Relaxed structures: P4/mbm Hf3Ge2(100) on F-43m BeS(110)

4 cells of Hf3Ge2(100) on 6 of BeS(110), with [010] along [1-10]; the film is strained by −1.0% and −2.9% in the plane and +1.4% along its normal. The learned potential PET-MAD placed the film on the substrate, for up to three pairs of terminations. DFT then relaxed up to 6 Å on each side of the interface, with the rest of the substrate held and the rest of the film rigid, and the same atoms of each slab alone.

The interface (66 Be, 32 Ge, 48 Hf and 66 S atoms), relaxed in r2SCAN+rVV10:
212
Lattice="6.8798 0 0 0 14.5942 0 0 0 46.08" pbc="T T F"
S 1.717 3.59 6.945
S 5.157 3.59 6.945
S 1.717 8.455 6.945
S 5.157 8.455 6.945
S 1.717 13.319 6.945
S 5.157 13.319 6.945
Be 3.438 4.526 7.436
Be 6.877 4.526 7.436
Be 3.438 9.39 7.436
Be 6.877 9.39 7.436
Be 3.438 14.255 7.436
Be 6.877 14.255 7.436
Be 1.722 2.434 8.695
Be 5.162 2.434 8.695
Be 1.722 7.299 8.695
Be 5.162 7.299 8.695
Be 1.722 12.164 8.695
Be 5.162 12.164 8.695
S 0.002 1.22 8.753
S 3.441 1.22 8.753
S 0.002 6.085 8.753
S 3.441 6.085 8.753
S 0.002 10.949 8.753
S 3.441 10.949 8.753
S 1.72 3.641 10.451
S 5.16 3.641 10.451
Be 0.001 4.861 10.481
Be 3.441 4.861 10.481
S 1.72 8.506 10.451
S 5.16 8.506 10.451
Be 0.001 9.726 10.481
Be 3.441 9.726 10.481
S 1.72 13.371 10.451
S 5.16 13.371 10.451
Be 0.001 14.591 10.481
Be 3.441 14.591 10.481
S 0 1.216 12.174
S 3.44 1.216 12.174
Be 1.72 2.432 12.174
Be 5.16 2.432 12.174
S 0 6.081 12.174
S 3.44 6.081 12.174
Be 1.72 7.297 12.174
Be 5.16 7.297 12.174
S 0 10.946 12.174
S 3.44 10.946 12.174
Be 1.72 12.162 12.174
Be 5.16 12.162 12.174
Be 0 0 13.894
Be 3.44 0 13.894
S 1.72 3.649 13.894
S 5.16 3.649 13.894
Be 0 4.865 13.894
Be 3.44 4.865 13.894
S 1.72 8.513 13.894
S 5.16 8.513 13.894
Be 0 9.729 13.894
Be 3.44 9.729 13.894
S 1.72 13.378 13.894
S 5.16 13.378 13.894
S 0 1.216 15.614
S 3.44 1.216 15.614
Be 1.72 2.432 15.614
Be 5.16 2.432 15.614
S 0 6.081 15.614
S 3.44 6.081 15.614
Be 1.72 7.297 15.614
Be 5.16 7.297 15.614
S 0 10.946 15.614
S 3.44 10.946 15.614
Be 1.72 12.162 15.614
Be 5.16 12.162 15.614
Be 0 0 17.334
Be 3.44 0 17.334
S 1.72 3.649 17.334
S 5.16 3.649 17.334
Be 0 4.865 17.334
Be 3.44 4.865 17.334
S 1.72 8.513 17.334
S 5.16 8.513 17.334
Be 0 9.729 17.334
Be 3.44 9.729 17.334
S 1.72 13.378 17.334
S 5.16 13.378 17.334
S 0 1.216 19.054
S 3.44 1.216 19.054
Be 1.72 2.432 19.054
Be 5.16 2.432 19.054
S 0 6.081 19.054
S 3.44 6.081 19.054
Be 1.72 7.297 19.054
Be 5.16 7.297 19.054
S 0 10.946 19.054
S 3.44 10.946 19.054
Be 1.72 12.162 19.054
Be 5.16 12.162 19.054
S 1.719 3.644 20.737
S 5.145 3.672 20.716
Be 0.009 4.842 20.731
S 5.164 13.368 20.744
Be 3.462 0.012 20.78
Be 3.407 4.864 20.762
S 1.734 8.531 20.789
S 5.168 8.528 20.759
Be 0.024 9.733 20.789
Be 3.446 9.759 20.836
S 1.75 13.395 20.781
Be 0.006 14.592 20.771
Be 1.761 2.422 22.425
Be 5.151 2.478 22.398
S 0.036 6.053 22.432
Be 5.147 7.187 22.353
S 3.441 1.243 22.502
S 0.012 1.293 22.451
S 3.383 6.048 22.485
Be 1.682 7.307 22.491
S 0.045 11.021 22.506
Be 1.795 12.211 22.496
Be 5.132 12.19 22.483
S 3.459 10.894 22.663
Be 0.243 4.698 24.008
S 5.093 13.623 23.969
S 5.241 3.768 24.058
S 5.03 8.107 24.132
Be 0.056 0.114 24.17
S 1.839 3.544 24.17
Be 3.448 4.893 24.298
S 1.531 8.421 24.315
Be 0.927 10.447 24.278
S 1.629 13.436 24.285
Be 3.381 0.197 24.394
Be 3.398 9.31 24.499
Hf 6.121 2.122 25.765
Hf 5.961 6.086 25.764
Hf 6.206 9.307 25.947
Hf 6.274 12.6 25.869
Ge 3.596 1.796 26.524
Ge 3.562 5.617 26.659
Hf 1.544 0.065 26.771
Hf 1.565 3.831 26.769
Ge 3.65 9.345 26.804
Hf 1.616 7.458 26.929
Ge 3.665 12.869 26.864
Hf 1.653 11.07 27.092
Hf 4.955 3.734 28.08
Hf 5.036 0.118 28.197
Hf 4.964 7.438 28.195
Ge 0.248 1.965 28.305
Ge 0.178 5.604 28.314
Hf 5.057 11.1 28.276
Ge 0.261 12.929 28.447
Ge 0.237 9.233 28.468
Hf 2.756 1.916 29.336
Hf 2.736 5.569 29.357
Hf 2.762 9.251 29.43
Hf 2.772 12.959 29.442
Ge 5.304 1.969 30.27
Ge 5.295 5.593 30.289
Ge 5.327 9.25 30.349
Ge 5.33 12.916 30.345
Hf 0.508 3.776 30.503
Hf 0.511 0.16 30.551
Hf 0.508 7.397 30.555
Hf 0.525 11.08 30.593
Hf 3.94 0.133 31.765
Hf 3.94 3.782 31.765
Hf 3.94 7.43 31.765
Hf 3.94 11.079 31.765
Ge 1.861 1.957 32.029
Ge 1.861 5.605 32.029
Ge 1.861 9.254 32.029
Ge 1.861 12.902 32.029
Hf 6.192 1.952 32.969
Hf 6.192 5.601 32.969
Hf 6.192 9.249 32.969
Hf 6.192 12.898 32.969
Ge 3.642 1.959 33.909
Ge 3.642 5.608 33.909
Ge 3.642 9.256 33.909
Ge 3.642 12.905 33.909
Hf 1.561 0.132 34.174
Hf 1.561 3.781 34.174
Hf 1.561 7.429 34.174
Hf 1.561 11.078 34.174
Hf 5.009 0.133 35.374
Hf 5.009 3.781 35.374
Hf 5.009 7.43 35.374
Hf 5.009 11.078 35.374
Ge 0.201 1.956 35.627
Ge 0.201 5.605 35.627
Ge 0.201 9.254 35.627
Ge 0.201 12.902 35.627
Hf 2.758 1.956 36.518
Hf 2.758 5.605 36.518
Hf 2.758 9.253 36.518
Hf 2.758 12.902 36.518
Ge 5.317 1.954 37.557
Ge 5.317 5.603 37.557
Ge 5.317 9.251 37.557
Ge 5.317 12.9 37.557
Hf 0.54 0.131 37.764
Hf 0.54 3.78 37.764
Hf 0.54 7.428 37.764
Hf 0.54 11.077 37.764
Hf 3.781 0.129 38.779
Hf 3.781 3.778 38.779
Hf 3.781 7.427 38.779
Hf 3.781 11.075 38.779
Ge 1.91 1.954 39.204
Ge 1.91 5.602 39.204
Ge 1.91 9.251 39.204
Ge 1.91 12.899 39.204

The strained slab of P4/mbm Hf3Ge2(100) alone (32 Ge and 48 Hf atoms), relaxed in r2SCAN+rVV10:
80
Lattice="6.8798 0 0 0 14.5942 0 0 0 26.88" pbc="T T F"
Hf 6.216 1.984 6.792
Hf 6.216 5.628 6.792
Hf 6.216 9.28 6.792
Hf 6.216 12.926 6.792
Ge 3.619 1.982 7.528
Ge 3.619 5.631 7.529
Ge 3.619 9.278 7.529
Ge 3.619 12.928 7.528
Hf 1.617 0.158 7.888
Hf 1.618 3.806 7.888
Hf 1.617 7.455 7.888
Hf 1.618 11.103 7.888
Hf 5.004 0.158 9.029
Hf 5.003 3.807 9.03
Hf 5.004 7.455 9.029
Hf 5.003 11.103 9.03
Ge 0.22 1.982 9.322
Ge 0.22 5.63 9.322
Ge 0.22 9.28 9.322
Ge 0.22 12.927 9.321
Hf 2.759 1.981 10.271
Hf 2.759 5.633 10.272
Hf 2.759 9.278 10.271
Hf 2.759 12.929 10.271
Ge 5.306 1.983 11.198
Ge 5.306 5.631 11.198
Ge 5.306 9.28 11.198
Ge 5.306 12.928 11.198
Hf 0.511 0.158 11.463
Hf 0.511 3.806 11.463
Hf 0.511 7.455 11.463
Hf 0.511 11.104 11.463
Hf 3.947 0.159 12.655
Hf 3.947 3.808 12.655
Hf 3.947 7.456 12.655
Hf 3.947 11.105 12.655
Ge 1.868 1.983 12.919
Ge 1.868 5.631 12.919
Ge 1.868 9.28 12.919
Ge 1.868 12.928 12.919
Hf 6.2 1.978 13.86
Hf 6.2 5.627 13.86
Hf 6.2 9.275 13.86
Hf 6.2 12.924 13.86
Ge 3.649 1.985 14.799
Ge 3.649 5.633 14.799
Ge 3.649 9.282 14.799
Ge 3.649 12.93 14.799
Hf 1.568 0.158 15.064
Hf 1.568 3.807 15.064
Hf 1.568 7.455 15.064
Hf 1.568 11.104 15.064
Hf 5.016 0.159 16.264
Hf 5.016 3.807 16.264
Hf 5.016 7.456 16.264
Hf 5.016 11.104 16.264
Ge 0.208 1.982 16.517
Ge 0.208 5.631 16.517
Ge 0.208 9.279 16.517
Ge 0.208 12.928 16.517
Hf 2.765 1.982 17.409
Hf 2.765 5.63 17.409
Hf 2.765 9.279 17.409
Hf 2.765 12.927 17.409
Ge 5.324 1.98 18.447
Ge 5.324 5.628 18.447
Ge 5.324 9.277 18.447
Ge 5.324 12.926 18.447
Hf 0.547 0.157 18.654
Hf 0.547 3.805 18.654
Hf 0.547 7.454 18.654
Hf 0.547 11.103 18.654
Hf 3.788 0.155 19.669
Hf 3.788 3.804 19.669
Hf 3.788 7.452 19.669
Hf 3.788 11.101 19.669
Ge 1.917 1.979 20.094
Ge 1.917 5.628 20.094
Ge 1.917 9.277 20.094
Ge 1.917 12.925 20.094

The interface (66 Be, 32 Ge, 48 Hf and 66 S atoms), relaxed in r2SCAN+rVV10:
212
Lattice="6.8798 0 0 0 14.5942 0 0 0 46.08" pbc="T T F"
S 1.717 3.59 6.678
S 5.157 3.59 6.678
S 1.717 8.455 6.678
S 5.157 8.455 6.678
S 1.717 13.319 6.678
S 5.157 13.319 6.678
Be 3.438 4.526 7.169
Be 6.877 4.526 7.169
Be 3.438 9.39 7.169
Be 6.877 9.39 7.169
Be 3.438 14.255 7.169
Be 6.877 14.255 7.169
Be 1.722 2.434 8.428
Be 5.162 2.434 8.428
Be 1.722 7.299 8.428
Be 5.162 7.299 8.428
Be 1.722 12.164 8.428
Be 5.162 12.164 8.428
S 0.002 1.22 8.486
S 3.441 1.22 8.486
S 0.002 6.085 8.486
S 3.441 6.085 8.486
S 0.002 10.949 8.486
S 3.441 10.949 8.486
S 1.72 3.641 10.184
S 5.16 3.641 10.184
Be 0.001 4.861 10.214
Be 3.441 4.861 10.214
S 1.72 8.506 10.184
S 5.16 8.506 10.184
Be 0.001 9.726 10.214
Be 3.441 9.726 10.214
S 1.72 13.371 10.184
S 5.16 13.371 10.184
Be 0.001 14.591 10.214
Be 3.441 14.591 10.214
S 0 1.216 11.907
S 3.44 1.216 11.907
Be 1.72 2.432 11.907
Be 5.16 2.432 11.907
S 0 6.081 11.907
S 3.44 6.081 11.907
Be 1.72 7.297 11.907
Be 5.16 7.297 11.907
S 0 10.946 11.907
S 3.44 10.946 11.907
Be 1.72 12.162 11.907
Be 5.16 12.162 11.907
Be 0 0 13.627
Be 3.44 0 13.627
S 1.72 3.649 13.627
S 5.16 3.649 13.627
Be 0 4.865 13.627
Be 3.44 4.865 13.627
S 1.72 8.513 13.627
S 5.16 8.513 13.627
Be 0 9.729 13.627
Be 3.44 9.729 13.627
S 1.72 13.378 13.627
S 5.16 13.378 13.627
S 0 1.216 15.347
S 3.44 1.216 15.347
Be 1.72 2.432 15.347
Be 5.16 2.432 15.347
S 0 6.081 15.347
S 3.44 6.081 15.347
Be 1.72 7.297 15.347
Be 5.16 7.297 15.347
S 0 10.946 15.347
S 3.44 10.946 15.347
Be 1.72 12.162 15.347
Be 5.16 12.162 15.347
Be 0 0 17.067
Be 3.44 0 17.067
S 1.72 3.649 17.067
S 5.16 3.649 17.067
Be 0 4.865 17.067
Be 3.44 4.865 17.067
S 1.72 8.513 17.067
S 5.16 8.513 17.067
Be 0 9.729 17.067
Be 3.44 9.729 17.067
S 1.72 13.378 17.067
S 5.16 13.378 17.067
S 0 1.216 18.787
S 3.44 1.216 18.787
Be 1.72 2.432 18.787
Be 5.16 2.432 18.787
S 0 6.081 18.787
S 3.44 6.081 18.787
Be 1.72 7.297 18.787
Be 5.16 7.297 18.787
S 0 10.946 18.787
S 3.44 10.946 18.787
Be 1.72 12.162 18.787
Be 5.16 12.162 18.787
Be 3.444 9.695 20.442
Be 0.005 0.032 20.545
Be 3.45 0.014 20.5
S 1.721 3.634 20.505
S 5.179 3.639 20.549
Be 0.016 4.878 20.532
Be 3.445 4.854 20.482
S 1.721 8.508 20.484
S 5.178 8.511 20.483
Be 0.015 9.729 20.499
S 1.721 13.404 20.489
S 5.174 13.394 20.498
S 3.453 10.96 22.096
Be 5.195 12.092 22.147
S 3.459 6.148 22.157
Be 5.207 7.294 22.194
Be 1.726 7.352 22.249
S 0.028 10.925 22.215
Be 1.725 12.151 22.177
S 3.463 1.248 22.271
Be 5.211 2.436 22.303
Be 1.7 2.462 22.277
S 0.025 6.115 22.26
S 0.012 1.193 22.36
Be 3.413 4.672 23.501
Be 3.436 9.532 23.49
Be 3.431 14.246 23.532
S 1.748 3.716 23.913
S 5.16 8.56 23.873
Be 0.075 9.707 23.949
S 1.806 13.208 23.928
S 5.141 13.213 23.893
Be 0.094 4.992 24.049
S 1.807 8.535 23.958
Be 0.048 14.337 23.974
S 5.127 3.775 24.066
Ge 0.243 6.704 26.065
Ge 0.228 10.563 26.116
Ge 0.256 14.274 26.284
Ge 0.349 3.15 26.37
Hf 5.262 8.625 26.443
Hf 5.262 4.908 26.512
Hf 5.22 12.395 26.454
Hf 5.255 1.474 26.583
Hf 1.62 8.616 27.454
Hf 1.629 12.336 27.551
Hf 1.652 1.392 27.732
Hf 1.635 5.017 27.667
Ge 3.749 10.492 27.696
Ge 3.761 6.813 27.757
Ge 3.739 14.181 27.777
Ge 3.721 3.211 27.873
Hf 6.286 6.817 28.806
Hf 6.281 10.487 28.798
Hf 6.265 3.205 28.916
Hf 6.268 14.157 28.853
Ge 1.965 6.873 29.708
Ge 1.963 10.486 29.67
Ge 1.957 3.208 29.797
Ge 1.956 14.122 29.753
Hf 4.035 8.674 29.931
Hf 4.026 12.309 29.942
Hf 4.013 1.368 30.01
Hf 4.017 5.043 30.002
Hf 0.589 1.364 31.201
Hf 0.592 5.047 31.187
Hf 0.592 8.684 31.166
Hf 0.588 12.3 31.176
Ge 5.382 3.2 31.452
Ge 5.382 6.849 31.452
Ge 5.382 10.497 31.452
Ge 5.382 14.146 31.452
Hf 2.834 3.196 32.393
Hf 2.834 6.844 32.393
Hf 2.834 10.493 32.393
Hf 2.834 14.142 32.393
Ge 0.283 3.202 33.333
Ge 0.283 6.851 33.333
Ge 0.283 10.499 33.333
Ge 0.283 14.148 33.333
Hf 5.082 1.376 33.597
Hf 5.082 5.024 33.597
Hf 5.082 8.673 33.597
Hf 5.082 12.321 33.597
Hf 1.645 1.377 34.772
Hf 1.645 5.025 34.772
Hf 1.645 8.674 34.772
Hf 1.645 12.322 34.772
Ge 3.722 3.2 35.043
Ge 3.722 6.849 35.043
Ge 3.722 10.497 35.043
Ge 3.722 14.146 35.043
Hf 6.267 3.197 35.968
Hf 6.267 6.845 35.968
Hf 6.267 10.494 35.968
Hf 6.267 14.142 35.968
Ge 1.932 3.199 36.901
Ge 1.932 6.848 36.901
Ge 1.932 10.496 36.901
Ge 1.932 14.145 36.901
Hf 4.026 1.374 37.21
Hf 4.026 5.022 37.21
Hf 4.026 8.671 37.21
Hf 4.026 12.32 37.21
Hf 0.555 1.371 38.34
Hf 0.555 5.02 38.34
Hf 0.555 8.668 38.34
Hf 0.555 12.317 38.34
Ge 5.437 3.196 38.688
Ge 5.437 6.845 38.688
Ge 5.437 10.493 38.688
Ge 5.437 14.142 38.688
Hf 2.842 3.198 39.461
Hf 2.842 6.847 39.461
Hf 2.842 10.495 39.461
Hf 2.842 14.144 39.461

The strained slab of P4/mbm Hf3Ge2(100) alone (32 Ge and 48 Hf atoms), relaxed in r2SCAN+rVV10:
80
Lattice="6.8798 0 0 0 14.5942 0 0 0 26.88" pbc="T T F"
Ge 0.296 3.237 6.731
Ge 0.296 6.886 6.731
Ge 0.296 10.534 6.731
Ge 0.296 14.183 6.731
Hf 5.33 1.413 7.228
Hf 5.33 5.062 7.228
Hf 5.33 8.71 7.228
Hf 5.33 12.359 7.228
Hf 1.646 1.413 8.208
Hf 1.646 5.062 8.208
Hf 1.646 8.71 8.208
Hf 1.646 12.359 8.208
Ge 3.762 3.237 8.429
Ge 3.762 6.886 8.429
Ge 3.762 10.534 8.429
Ge 3.762 14.183 8.429
Hf 6.316 3.238 9.469
Hf 6.316 6.886 9.469
Hf 6.316 10.535 9.469
Hf 6.316 14.183 9.469
Ge 1.995 3.237 10.366
Ge 1.995 6.886 10.366
Ge 1.995 10.534 10.366
Ge 1.995 14.183 10.366
Hf 4.055 1.413 10.619
Hf 4.055 5.062 10.619
Hf 4.055 8.71 10.619
Hf 4.055 12.359 10.619
Hf 0.633 1.413 11.818
Hf 0.633 5.062 11.818
Hf 0.633 8.711 11.818
Hf 0.633 12.359 11.818
Ge 5.421 3.238 12.085
Ge 5.421 6.887 12.085
Ge 5.421 10.535 12.085
Ge 5.421 14.184 12.085
Hf 2.873 3.234 13.025
Hf 2.873 6.883 13.025
Hf 2.873 10.531 13.025
Hf 2.873 14.18 13.025
Ge 0.323 3.241 13.965
Ge 0.323 6.889 13.965
Ge 0.323 10.538 13.965
Ge 0.323 14.186 13.965
Hf 5.122 1.414 14.229
Hf 5.122 5.062 14.229
Hf 5.122 8.711 14.229
Hf 5.122 12.359 14.229
Hf 1.685 1.415 15.404
Hf 1.685 5.063 15.404
Hf 1.685 8.712 15.404
Hf 1.685 12.36 15.404
Ge 3.761 3.238 15.675
Ge 3.761 6.887 15.675
Ge 3.761 10.535 15.675
Ge 3.761 14.184 15.675
Hf 6.307 3.235 16.6
Hf 6.307 6.883 16.6
Hf 6.307 10.532 16.6
Hf 6.307 14.18 16.6
Ge 1.971 3.237 17.534
Ge 1.971 6.886 17.534
Ge 1.971 10.534 17.534
Ge 1.971 14.183 17.534
Hf 4.065 1.412 17.842
Hf 4.065 5.061 17.842
Hf 4.065 8.709 17.842
Hf 4.065 12.358 17.842
Hf 0.594 1.409 18.973
Hf 0.594 5.058 18.973
Hf 0.594 8.706 18.973
Hf 0.594 12.355 18.973
Ge 5.477 3.234 19.321
Ge 5.477 6.883 19.321
Ge 5.477 10.531 19.321
Ge 5.477 14.18 19.321
Hf 2.882 3.236 20.093
Hf 2.882 6.885 20.093
Hf 2.882 10.533 20.093
Hf 2.882 14.182 20.093
